Relaxed structures: P4/nmm SnO(001) on F-43m CdS(100)

5 cells of SnO(001) on 4 of CdS(100), with [2-10] along [01-1]; the film is strained by −2.4% and −2.4% in the plane and +2.0% along its normal. The learned potential PET-MAD placed the film on the substrate, for up to three pairs of terminations. DFT then relaxed up to 6 Å on each side of the interface, with the rest of the substrate held and the rest of the film rigid, and the same atoms of each slab alone.

The strained slab of P4/nmm SnO(001) alone (50 O and 50 Sn atoms), relaxed in r2SCAN+rVV10:
100
Lattice="0 8.2902 0 -8.2902 0 0 0 0 35.84" pbc="T T F"
Sn -1.134 0.452 6.928
Sn -6.109 2.11 6.928
Sn -2.792 3.767 6.928
Sn -7.767 5.426 6.928
Sn -4.451 7.084 6.928
O -5.28 0.452 8.115
O -7.767 1.281 8.114
O -1.963 2.109 8.114
O -4.451 2.939 8.114
O -6.939 3.768 8.114
O -1.134 4.595 8.114
O -3.622 5.425 8.115
O -6.109 6.255 8.114
O -0.305 7.084 8.114
O -2.792 7.912 8.114
Sn -3.622 1.28 9.296
Sn -0.305 2.938 9.297
Sn -5.281 4.596 9.296
Sn -1.963 6.254 9.296
Sn -6.938 7.913 9.296
Sn -1.133 0.446 11.875
Sn -6.108 2.104 11.875
Sn -2.792 3.762 11.875
Sn -7.766 5.42 11.875
Sn -4.449 7.078 11.875
O -5.279 0.445 13.056
O -7.766 1.275 13.056
O -1.963 2.103 13.056
O -4.45 2.933 13.056
O -6.937 3.761 13.056
O -1.134 4.591 13.056
O -3.621 5.42 13.056
O -6.108 6.249 13.056
O -0.305 7.078 13.056
O -2.792 7.907 13.056
Sn -3.62 1.275 14.237
Sn -0.304 2.933 14.237
Sn -5.278 4.591 14.237
Sn -1.962 6.249 14.237
Sn -6.936 7.907 14.237
Sn -1.133 0.446 16.741
Sn -6.108 2.104 16.741
Sn -2.792 3.762 16.741
Sn -7.766 5.42 16.741
Sn -4.449 7.078 16.741
O -5.279 0.445 17.922
O -7.766 1.275 17.921
O -1.963 2.103 17.922
O -4.45 2.933 17.921
O -6.937 3.761 17.922
O -1.134 4.591 17.921
O -3.621 5.42 17.922
O -6.108 6.249 17.921
O -0.305 7.078 17.922
O -2.792 7.907 17.921
Sn -3.62 1.275 19.103
Sn -0.304 2.933 19.103
Sn -5.278 4.591 19.103
Sn -1.962 6.249 19.103
Sn -6.936 7.907 19.103
Sn -1.133 0.446 21.606
Sn -6.108 2.104 21.606
Sn -2.792 3.762 21.606
Sn -7.766 5.42 21.606
Sn -4.449 7.078 21.606
O -5.279 0.445 22.787
O -7.766 1.275 22.787
O -1.963 2.103 22.787
O -4.45 2.933 22.787
O -6.937 3.761 22.787
O -1.134 4.591 22.787
O -3.621 5.42 22.787
O -6.108 6.249 22.787
O -0.305 7.078 22.787
O -2.792 7.907 22.787
Sn -3.62 1.275 23.968
Sn -0.304 2.933 23.968
Sn -5.278 4.591 23.968
Sn -1.962 6.249 23.968
Sn -6.936 7.907 23.968
Sn -1.135 0.453 26.577
Sn -6.109 2.111 26.577
Sn -2.793 3.769 26.577
Sn -7.767 5.427 26.577
Sn -4.451 7.085 26.577
O -5.281 0.453 27.76
O -7.769 1.282 27.754
O -1.965 2.111 27.76
O -4.452 2.94 27.754
O -6.939 3.769 27.76
O -1.136 4.598 27.754
O -3.623 5.427 27.76
O -6.111 6.256 27.754
O -0.307 7.085 27.76
O -2.794 7.914 27.754
Sn -3.621 1.281 28.95
Sn -0.305 2.939 28.95
Sn -5.279 4.597 28.95
Sn -1.963 6.255 28.95
Sn -6.937 7.913 28.95

The interface (32 Cd, 50 O, 32 S and 50 Sn atoms), relaxed in r2SCAN+rVV10:
164
Lattice="0 8.2902 0 -8.2902 0 0 0 0 60.48" pbc="T T F"
S -6.318 4.136 6.694
S -2.173 8.281 6.694
Cd -2.044 1.603 8.441
Cd -6.189 5.748 8.441
Cd -6.193 2.537 8.453
Cd -2.048 6.682 8.453
S -8.282 2.068 9.856
S -4.129 2.076 9.852
S -8.274 6.221 9.852
S -4.137 6.213 9.856
Cd -4.167 0.001 11.324
Cd -4.126 4.144 11.329
Cd -0.021 4.146 11.324
Cd -8.271 8.289 11.329
S -6.218 0 12.782
S -2.072 0 12.782
S -6.218 4.145 12.782
S -2.072 4.145 12.782
Cd -6.218 2.072 14.248
Cd -2.072 2.072 14.248
Cd -6.218 6.218 14.248
Cd -2.072 6.218 14.248
S -4.145 2.072 15.713
S 0 2.072 15.713
S -4.145 6.218 15.713
S 0 6.218 15.713
Cd -4.145 0 17.179
Cd 0 0 17.179
Cd -4.145 4.145 17.179
Cd 0 4.145 17.179
S -6.218 0 18.644
S -2.072 0 18.644
S -6.218 4.145 18.644
S -2.072 4.145 18.644
Cd -6.218 2.072 20.11
Cd -2.072 2.072 20.11
Cd -6.218 6.218 20.11
Cd -2.072 6.218 20.11
S -4.145 2.072 21.575
S 0 2.072 21.575
S -4.145 6.218 21.575
S 0 6.218 21.575
Cd -4.145 0 23.041
Cd 0 0 23.041
Cd -4.145 4.145 23.041
Cd 0 4.145 23.041
S -6.218 0 24.506
S -2.072 0 24.506
S -6.218 4.145 24.506
S -2.072 4.145 24.506
Cd -6.192 2.067 25.95
Cd -2.075 2.067 25.967
Cd -6.235 6.223 25.952
Cd -2.071 6.223 25.969
S -8.254 1.897 27.386
S -8.271 6.191 27.447
S -4.177 6.397 27.398
S -4.161 2.096 27.453
Cd -0.272 4.011 28.568
Cd -3.882 4.279 28.579
Cd -3.389 0.107 28.988
Cd -0.636 8.186 29.032
S -6.233 8.289 29.95
S -2.074 4.127 30.26
Sn -2.971 1.684 31.767
Sn -1.201 6.568 31.767
Sn -7.802 3.336 31.86
Sn -4.657 4.919 31.86
Sn -6.236 8.276 32.263
O -1.253 2.477 32.9
O -2.918 5.777 32.903
O -2.088 8.274 33.021
O -7.071 1.68 33.128
O -3.795 3.292 33.068
O -0.372 4.962 33.071
O -5.393 6.58 33.116
O -4.624 0.772 33.243
O -6.226 4.13 33.222
O -7.841 7.486 33.249
Sn -2.084 4.127 34.121
Sn -0.54 0.873 34.233
Sn -3.635 7.385 34.229
Sn -5.374 2.513 34.354
Sn -7.083 5.744 34.353
Sn -2.914 1.642 36.822
Sn -7.888 3.3 36.822
Sn -4.572 4.958 36.822
Sn -1.256 6.616 36.822
Sn -6.23 8.274 36.822
O -4.573 0.813 38.002
O -7.06 1.641 38.003
O -1.257 2.471 38.002
O -3.744 3.299 38.003
O -6.231 4.129 38.002
O -0.427 4.957 38.003
O -2.915 5.787 38.002
O -5.402 6.615 38.003
O -7.889 7.445 38.002
O -2.086 8.273 38.003
Sn -0.426 0.812 39.184
Sn -5.401 2.47 39.184
Sn -2.084 4.128 39.184
Sn -7.059 5.787 39.184
Sn -3.742 7.445 39.184
Sn -2.914 1.642 41.688
Sn -7.888 3.3 41.688
Sn -4.572 4.958 41.688
Sn -1.256 6.616 41.688
Sn -6.23 8.274 41.688
O -4.573 0.813 42.868
O -7.06 1.641 42.868
O -1.257 2.471 42.868
O -3.744 3.299 42.868
O -6.231 4.129 42.868
O -0.427 4.957 42.868
O -2.915 5.787 42.868
O -5.402 6.615 42.868
O -7.889 7.445 42.868
O -2.086 8.273 42.868
Sn -0.426 0.812 44.049
Sn -5.401 2.47 44.049
Sn -2.084 4.128 44.049
Sn -7.059 5.787 44.049
Sn -3.742 7.445 44.049
Sn -2.914 1.642 46.553
Sn -7.888 3.3 46.553
Sn -4.572 4.958 46.553
Sn -1.256 6.616 46.553
Sn -6.23 8.274 46.553
O -4.573 0.813 47.733
O -7.06 1.641 47.734
O -1.257 2.471 47.733
O -3.744 3.299 47.734
O -6.231 4.129 47.733
O -0.427 4.957 47.734
O -2.915 5.787 47.733
O -5.402 6.615 47.734
O -7.889 7.445 47.733
O -2.086 8.273 47.734
Sn -0.426 0.812 48.915
Sn -5.401 2.47 48.915
Sn -2.084 4.128 48.915
Sn -7.059 5.787 48.915
Sn -3.742 7.445 48.915
Sn -2.915 1.649 51.523
Sn -7.89 3.307 51.523
Sn -4.573 4.965 51.523
Sn -1.257 6.623 51.523
Sn -6.231 8.281 51.523
O -4.575 0.82 52.701
O -7.062 1.649 52.707
O -1.259 2.478 52.701
O -3.746 3.307 52.707
O -6.233 4.136 52.701
O -0.43 4.965 52.707
O -2.917 5.794 52.701
O -5.404 6.623 52.707
O -7.891 7.452 52.701
O -2.088 8.281 52.707
Sn -0.428 0.819 53.897
Sn -5.402 2.477 53.897
Sn -2.086 4.135 53.897
Sn -7.06 5.793 53.897
Sn -3.744 7.451 53.897
